Relaxed structures from a DFT study of the Si vacancy on Sc/Si-terminated CrB-type ScSi(010)

They can include metastable forms and reference structures, such as a clean host or a free molecule. Learned potentials proposed many of the starting structures, and made any amorphous part.

A slab (Sc32Si31), relaxed in r2SCAN with the first 16 atoms held:
63
Lattice="7.3267 -7.9832 0 7.3267 7.9832 0 0 0 23" pbc="T T F"
Sc 6.411 -5.987 6.5
Sc 2.748 -1.996 6.5
Sc 6.411 -1.996 6.5
Sc 10.074 -1.996 6.5
Sc 2.748 1.996 6.5
Sc 6.411 1.996 6.5
Sc 10.074 1.996 6.5
Sc 6.411 5.987 6.5
Si 4.579 -3.992 7.076
Si 8.243 -3.992 7.076
Si 0.916 0 7.076
Si 4.579 0 7.076
Si 8.243 0 7.076
Si 11.906 0 7.076
Si 4.579 3.992 7.076
Si 8.243 3.992 7.076
Si 6.41 -3.992 8.652
Si 10.074 -3.995 8.658
Si 2.748 0.003 8.658
Si 6.411 0 8.652
Si 10.074 -0.005 8.652
Si 13.737 0 8.652
Si 6.411 3.992 8.652
Si 10.074 3.996 8.652
Sc 8.239 -5.987 9.23
Sc 4.58 -1.994 9.208
Sc 8.242 -1.997 9.208
Sc 11.907 -1.997 9.208
Sc 4.582 1.996 9.23
Sc 8.247 1.996 9.2
Sc 11.901 1.996 9.2
Sc 8.242 5.989 9.208
Sc 6.408 -4.011 11.414
Sc 10.074 -3.999 11.425
Sc 2.747 0.01 11.425
Sc 6.413 0.022 11.414
Sc 10.074 -0.009 11.417
Sc 13.735 0.022 11.414
Sc 6.413 3.972 11.414
Sc 10.074 4.003 11.417
Si 4.588 -1.989 11.995
Si 8.233 -1.999 11.995
Si 11.915 -1.999 11.995
Si 8.264 1.997 11.965
Si 11.884 1.997 11.965
Si 8.233 5.994 11.995
Si 8.292 -5.986 12.079
Si 4.529 1.997 12.079
Si 6.398 -5.986 13.592
Si 6.41 -1.994 13.649
Si 10.074 -2.044 13.638
Si 2.747 -1.945 13.638
Si 6.423 1.997 13.592
Si 10.074 1.997 13.614
Si 6.411 5.989 13.649
Sc 4.577 -3.988 14.029
Sc 8.218 -4.009 14.036
Sc 0.892 0.021 14.035
Sc 4.602 0.021 14.035
Sc 8.244 -0.001 14.029
Sc 11.904 -0.001 14.029
Sc 4.603 3.974 14.036
Sc 8.244 3.995 14.029
